Relaxed structures: Fm-3m MgO(100) on C2/m BaBiO3(111)

6 cells of MgO(100) on 1 of BaBiO3(111), with [011] along [1-10]; the film is strained by +3.6% and −1.8% in the plane and −0.3% along its normal. The learned potential PET-MAD placed the film on the substrate, for up to three pairs of terminations. DFT then relaxed up to 6 Å on each side of the interface, with the rest of the substrate held and the rest of the film rigid, and the same atoms of each slab alone.

The interface (16 Ba, 16 Bi, 54 Mg and 102 O atoms), relaxed in r2SCAN+rVV10:
188
Lattice="6.1297 0 0 0.0374 8.7178 0 0 0 56" pbc="T T F"
O 1.427 4.092 6.58
O 4.74 4.223 6.774
Ba 6.054 2.254 7.697
Bi 3.014 4.151 7.797
Ba 0.032 6.036 7.808
Bi 3.045 8.529 7.86
O 3.19 2.045 8.105
O 2.83 6.242 8.184
O 4.965 8.451 8.647
O 1.217 3.911 9.301
O 1.943 8.624 9.639
O 4.282 4.214 9.672
O 0.09 6.272 10.67
Bi 6.07 8.513 10.818
Ba 2.95 2.059 10.881
Bi 6.023 4.182 10.911
Ba 2.949 6.283 10.885
O 5.821 2.095 11.085
O 1.617 4.171 12.116
O 4.225 8.228 12.257
O 4.783 4.508 12.582
O 1.262 8.565 12.723
O 3.197 1.941 13.701
Ba 6.014 1.996 13.932
Bi 2.973 4.204 13.958
Ba 6.062 6.412 13.985
Bi 2.992 8.563 13.958
O 2.749 6.466 14.216
O 4.723 8.56 15.193
O 1.164 3.9 15.335
O 1.721 0.18 15.66
O 4.33 4.237 15.801
O 0.173 6.331 16.778
Bi 6.06 4.235 17.036
Ba 2.99 6.386 17.01
Bi 6.079 8.594 17.036
Ba 3.001 2.084 17.062
O 5.818 2.139 17.293
O 1.661 4.233 18.271
O 4.269 8.29 18.412
O 4.827 4.57 18.737
O 1.306 8.627 18.878
O 3.241 2.003 19.856
Ba 6.058 2.058 20.087
Bi 3.017 4.266 20.113
Ba 6.106 6.474 20.139
Bi 3.036 8.625 20.113
O 2.793 6.528 20.37
O 4.767 8.622 21.348
O 1.208 3.962 21.489
O 1.765 0.242 21.814
O 4.374 4.299 21.956
O 0.217 6.393 22.933
Ba 3.045 2.146 23.217
Bi 6.104 4.297 23.191
Ba 3.034 6.447 23.164
Bi 6.123 8.656 23.191
O 5.862 2.201 23.448
O 1.705 4.295 24.425
O 4.314 8.351 24.567
O 4.871 4.632 24.892
O 1.35 8.689 25.033
O 3.245 2.039 26.044
Ba 6.142 6.552 26.24
Bi 3.066 8.671 26.24
Ba 6.091 2.085 26.257
Bi 3.012 4.328 26.334
O 2.884 6.578 26.488
O 1.047 4.215 27.479
O 4.797 8.639 27.503
O 1.696 0.245 27.852
O 4.183 4.368 28.515
O 0.15 6.6 28.93
O 5.9 2.068 29.076
Bi 6.104 4.311 29.294
Bi 6.141 8.686 29.27
Ba 3.012 6.744 29.392
Ba 3.071 1.903 29.57
O 4.469 8.594 30.41
O 1.584 8.688 30.516
O 2.987 4.211 32.518
Mg 1.457 8.579 32.502
Mg 4.563 8.576 32.462
O 2.993 1.388 32.576
O 6.051 4.216 32.601
O 3.006 7.058 32.568
O 6.066 7.077 32.644
O 6.038 1.355 32.666
Mg 1.426 2.751 32.717
Mg 4.543 2.757 32.727
Mg 1.449 5.679 32.701
Mg 4.546 5.679 32.707
Mg 2.984 1.288 34.699
Mg 6.041 1.281 34.714
O 1.461 2.776 34.742
O 4.512 2.779 34.748
O 1.473 5.655 34.735
O 4.522 5.654 34.738
Mg 3.008 7.142 34.694
Mg 6.068 7.146 34.704
O 1.491 8.574 34.701
O 4.533 8.572 34.706
Mg 2.99 4.215 34.753
Mg 6.058 4.218 34.76
O 2.981 1.306 36.813
O 6.047 1.305 36.81
Mg 1.457 2.755 36.822
Mg 4.518 2.755 36.823
O 2.993 4.215 36.826
O 6.059 4.215 36.824
Mg 1.47 5.673 36.821
Mg 4.53 5.673 36.821
O 3.006 7.12 36.812
O 6.071 7.121 36.807
Mg 1.484 8.572 36.808
Mg 4.541 8.571 36.808
Mg 2.982 1.306 38.906
Mg 6.047 1.306 38.906
O 1.456 2.759 38.906
O 4.521 2.759 38.906
Mg 2.995 4.212 38.906
Mg 6.06 4.212 38.906
O 1.469 5.665 38.906
O 4.533 5.665 38.906
Mg 3.007 7.118 38.906
Mg 6.072 7.118 38.906
O 1.481 8.571 38.906
O 4.546 8.571 38.906
O 2.982 1.306 40.991
O 6.047 1.306 40.991
Mg 1.456 2.759 40.991
Mg 4.521 2.759 40.991
O 2.995 4.212 40.991
O 6.06 4.212 40.991
Mg 1.469 5.665 40.991
Mg 4.533 5.665 40.991
O 3.007 7.118 40.991
O 6.072 7.118 40.991
Mg 1.481 8.571 40.991
Mg 4.546 8.571 40.991
Mg 2.982 1.306 43.076
Mg 6.047 1.306 43.076
O 1.456 2.759 43.076
O 4.521 2.759 43.076
Mg 2.995 4.212 43.076
Mg 6.06 4.212 43.076
O 1.469 5.665 43.076
O 4.533 5.665 43.076
Mg 3.007 7.118 43.076
Mg 6.072 7.118 43.076
O 1.481 8.571 43.076
O 4.546 8.571 43.076
O 2.981 1.306 45.147
O 6.046 1.306 45.147
O 2.993 4.212 45.147
O 6.058 4.212 45.147
O 3.006 7.118 45.147
O 6.07 7.118 45.147
Mg 1.454 2.759 45.163
Mg 4.518 2.759 45.163
Mg 1.466 5.665 45.163
Mg 4.531 5.665 45.163
Mg 1.478 8.571 45.163
Mg 4.543 8.571 45.163
Mg 2.98 1.307 47.248
Mg 6.045 1.307 47.248
O 1.454 2.759 47.229
O 4.519 2.759 47.229
Mg 2.993 4.213 47.248
Mg 6.057 4.213 47.248
O 1.466 5.665 47.229
O 4.531 5.665 47.229
Mg 3.005 7.118 47.248
Mg 6.07 7.118 47.248
O 1.478 8.571 47.229
O 4.543 8.571 47.229
O 2.981 1.306 49.343
O 6.046 1.306 49.343
Mg 1.454 2.759 49.324
Mg 4.519 2.759 49.324
O 2.993 4.212 49.343
O 6.058 4.212 49.343
Mg 1.466 5.665 49.324
Mg 4.531 5.665 49.324
O 3.006 7.118 49.343
O 6.071 7.118 49.343
Mg 1.479 8.571 49.324
Mg 4.543 8.571 49.324

The strained slab of Fm-3m MgO(100) alone (54 Mg and 54 O atoms), relaxed in r2SCAN+rVV10:
108
Lattice="6.1297 0 0 0.0374 8.7178 0 0 0 30.24" pbc="T T F"
O 3.003 1.28 6.746
O 6.068 1.28 6.746
O 3.016 4.186 6.746
O 6.081 4.186 6.746
O 3.028 7.092 6.746
O 6.093 7.092 6.746
Mg 1.477 2.733 6.787
Mg 4.542 2.733 6.787
Mg 1.49 5.639 6.787
Mg 4.554 5.639 6.787
Mg 1.502 8.545 6.787
Mg 4.567 8.545 6.787
Mg 3.003 1.28 8.854
Mg 6.068 1.28 8.854
O 1.477 2.733 8.861
O 4.542 2.733 8.861
Mg 3.016 4.186 8.854
Mg 6.081 4.186 8.854
O 1.49 5.639 8.861
O 4.554 5.639 8.861
Mg 3.028 7.092 8.854
Mg 6.093 7.092 8.854
O 1.502 8.545 8.861
O 4.567 8.545 8.861
O 3.003 1.28 10.946
O 6.068 1.28 10.946
Mg 1.477 2.733 10.947
Mg 4.542 2.733 10.947
O 3.016 4.186 10.946
O 6.081 4.186 10.946
Mg 1.49 5.639 10.947
Mg 4.554 5.639 10.947
O 3.028 7.092 10.946
O 6.093 7.092 10.946
Mg 1.502 8.545 10.947
Mg 4.567 8.545 10.947
Mg 3.003 1.28 13.035
Mg 6.068 1.28 13.035
O 1.477 2.733 13.035
O 4.542 2.733 13.035
Mg 3.016 4.186 13.035
Mg 6.081 4.186 13.035
O 1.49 5.639 13.035
O 4.555 5.639 13.035
Mg 3.028 7.092 13.035
Mg 6.093 7.092 13.035
O 1.502 8.545 13.035
O 4.567 8.545 13.035
O 3.003 1.28 15.12
O 6.068 1.28 15.12
Mg 1.477 2.733 15.12
Mg 4.542 2.733 15.12
O 3.016 4.186 15.12
O 6.081 4.186 15.12
Mg 1.49 5.639 15.12
Mg 4.555 5.639 15.12
O 3.028 7.092 15.12
O 6.093 7.092 15.12
Mg 1.502 8.545 15.12
Mg 4.567 8.545 15.12
Mg 3.003 1.28 17.205
Mg 6.068 1.28 17.205
O 1.477 2.733 17.205
O 4.542 2.733 17.205
Mg 3.016 4.186 17.205
Mg 6.081 4.186 17.205
O 1.49 5.639 17.205
O 4.555 5.639 17.205
Mg 3.028 7.092 17.205
Mg 6.093 7.092 17.205
O 1.502 8.545 17.205
O 4.567 8.545 17.205
O 3.002 1.28 19.276
O 6.067 1.28 19.276
Mg 1.475 2.733 19.293
Mg 4.54 2.733 19.293
O 3.014 4.186 19.276
O 6.079 4.186 19.276
Mg 1.487 5.639 19.293
Mg 4.552 5.639 19.293
O 3.027 7.092 19.276
O 6.092 7.092 19.276
Mg 1.5 8.545 19.293
Mg 4.564 8.545 19.293
Mg 3.001 1.281 21.377
Mg 6.066 1.281 21.377
O 1.475 2.733 21.359
O 4.54 2.733 21.359
Mg 3.014 4.187 21.377
Mg 6.079 4.187 21.377
O 1.487 5.639 21.359
O 4.552 5.639 21.359
Mg 3.026 7.093 21.377
Mg 6.091 7.093 21.377
O 1.5 8.545 21.359
O 4.565 8.545 21.359
O 3.002 1.281 23.472
O 6.067 1.281 23.472
Mg 1.475 2.733 23.453
Mg 4.54 2.733 23.453
O 3.014 4.186 23.472
O 6.079 4.186 23.472
Mg 1.487 5.639 23.453
Mg 4.552 5.639 23.453
O 3.027 7.092 23.472
O 6.092 7.092 23.472
Mg 1.5 8.545 23.453
Mg 4.565 8.545 23.453

The interface (16 Ba, 16 Bi, 54 Mg and 102 O atoms), relaxed in r2SCAN+rVV10:
188
Lattice="6.1297 0 0 0.0374 8.7178 0 0 0 56" pbc="T T F"
O 5.198 4.206 6.814
O 1.384 8.537 6.759
Bi 3.339 4.167 7.647
Ba 0.077 1.999 7.718
O 3.271 1.897 7.848
Ba 0.174 6.297 7.806
O 3.076 6.429 8.01
Bi 3.009 8.537 7.954
O 4.96 8.492 8.744
O 1.153 3.945 9.214
O 4.202 4.19 9.637
O 1.972 8.65 9.734
O 0.086 6.284 10.642
Bi 6.025 4.185 10.831
Ba 2.96 2.105 10.869
Ba 2.962 6.267 10.861
Bi 6.055 8.528 10.856
O 5.798 2.1 11.075
O 1.617 4.171 12.078
O 4.225 8.228 12.22
O 4.783 4.508 12.545
O 1.262 8.565 12.686
O 3.197 1.941 13.664
Ba 6.014 1.996 13.895
Bi 2.973 4.204 13.921
Ba 6.062 6.412 13.947
Bi 2.992 8.563 13.921
O 2.749 6.466 14.178
O 4.723 8.56 15.156
O 1.164 3.9 15.297
O 1.721 0.18 15.622
O 4.33 4.237 15.763
O 0.173 6.331 16.741
Ba 3.001 2.084 17.024
Bi 6.06 4.235 16.998
Ba 2.99 6.386 16.972
Bi 6.079 8.594 16.998
O 5.818 2.139 17.256
O 1.661 4.233 18.233
O 4.269 8.29 18.374
O 4.827 4.57 18.699
O 1.306 8.627 18.841
O 3.241 2.003 19.818
Ba 6.058 2.058 20.049
Bi 3.017 4.266 20.076
Ba 6.106 6.474 20.102
Bi 3.036 8.625 20.076
O 2.793 6.528 20.333
O 4.767 8.622 21.31
O 1.208 3.962 21.452
O 1.765 0.242 21.777
O 4.374 4.299 21.918
O 0.217 6.393 22.895
Ba 3.034 6.447 23.127
Ba 3.045 2.146 23.179
Bi 6.104 4.297 23.153
Bi 6.123 8.656 23.153
O 5.862 2.201 23.41
O 1.705 4.295 24.388
O 4.314 8.351 24.529
O 4.871 4.632 24.854
O 1.35 8.689 24.995
O 3.259 2.038 26.024
Ba 6.087 2.041 26.193
Bi 3.015 4.35 26.219
Ba 6.143 6.589 26.227
Bi 3.074 8.664 26.238
O 2.87 6.557 26.394
O 1.004 4.234 27.363
O 4.889 8.604 27.462
O 1.778 0.142 27.866
O 4.069 4.493 28.421
O 5.664 2.246 28.937
Bi 6.016 4.328 29.109
O 6.135 6.437 29.088
Ba 2.863 2.155 29.288
Ba 2.783 6.637 29.336
Bi 5.814 0.035 29.401
O 3.953 0.037 30.26
O 1.43 4.137 30.38
Mg 4.135 0.386 32.297
O 2.633 1.893 32.348
Mg 1.123 3.38 32.332
O 5.709 1.876 32.413
O 2.606 7.633 32.45
Mg 1.09 0.421 32.537
O 2.727 4.815 32.533
O 5.677 4.796 32.482
Mg 1.107 6.205 32.542
O 5.751 7.67 32.47
Mg 4.196 3.336 32.563
Mg 4.21 6.239 32.596
O 4.152 0.424 34.537
Mg 2.639 1.877 34.543
Mg 5.705 1.872 34.537
O 1.106 0.429 34.57
O 1.119 3.326 34.55
O 4.182 3.316 34.589
Mg 2.647 4.774 34.591
Mg 5.731 4.769 34.593
O 1.119 6.231 34.597
O 4.199 6.245 34.614
Mg 2.666 7.692 34.573
Mg 5.719 7.703 34.577
Mg 1.103 0.429 36.666
Mg 4.164 0.429 36.655
O 2.64 1.876 36.659
O 5.706 1.874 36.657
Mg 1.116 3.322 36.66
Mg 4.181 3.322 36.669
O 2.654 4.779 36.669
O 5.72 4.778 36.671
Mg 1.126 6.238 36.671
Mg 4.193 6.238 36.674
O 2.663 7.692 36.666
O 5.731 7.696 36.666
O 1.103 0.425 38.755
O 4.168 0.425 38.755
Mg 2.642 1.878 38.755
Mg 5.707 1.878 38.755
O 1.116 3.33 38.755
O 4.18 3.33 38.755
Mg 2.654 4.784 38.755
Mg 5.719 4.784 38.755
O 1.128 6.236 38.755
O 4.193 6.236 38.755
Mg 2.667 7.689 38.755
Mg 5.732 7.689 38.755
Mg 1.103 0.425 40.84
Mg 4.168 0.425 40.84
O 2.642 1.878 40.84
O 5.707 1.878 40.84
Mg 1.116 3.33 40.84
Mg 4.18 3.33 40.84
O 2.654 4.784 40.84
O 5.719 4.784 40.84
Mg 1.128 6.236 40.84
Mg 4.193 6.236 40.84
O 2.667 7.689 40.84
O 5.732 7.689 40.84
O 1.103 0.425 42.926
O 4.168 0.425 42.926
Mg 2.642 1.878 42.926
Mg 5.707 1.878 42.926
O 1.116 3.33 42.926
O 4.18 3.33 42.926
Mg 2.654 4.784 42.926
Mg 5.719 4.784 42.926
O 1.128 6.236 42.926
O 4.193 6.236 42.926
Mg 2.667 7.689 42.926
Mg 5.732 7.689 42.926
Mg 1.1 0.424 45.013
Mg 4.165 0.424 45.013
O 2.64 1.877 44.997
O 5.705 1.877 44.997
Mg 1.113 3.33 45.013
Mg 4.178 3.33 45.013
O 2.652 4.783 44.997
O 5.717 4.783 44.997
Mg 1.125 6.236 45.013
Mg 4.19 6.236 45.013
O 2.665 7.689 44.997
O 5.73 7.689 44.997
O 1.101 0.424 47.079
O 4.165 0.424 47.079
Mg 2.639 1.878 47.097
Mg 5.704 1.878 47.097
O 1.113 3.33 47.079
O 4.178 3.33 47.079
Mg 2.652 4.784 47.097
Mg 5.717 4.784 47.097
O 1.125 6.236 47.079
O 4.19 6.236 47.079
Mg 2.664 7.69 47.097
Mg 5.729 7.69 47.097
Mg 1.101 0.424 49.173
Mg 4.165 0.424 49.173
O 2.64 1.878 49.192
O 5.705 1.878 49.192
Mg 1.113 3.33 49.173
Mg 4.178 3.33 49.173
O 2.653 4.784 49.192
O 5.718 4.784 49.192
Mg 1.125 6.236 49.173
Mg 4.19 6.236 49.173
O 2.665 7.689 49.192
O 5.73 7.689 49.192
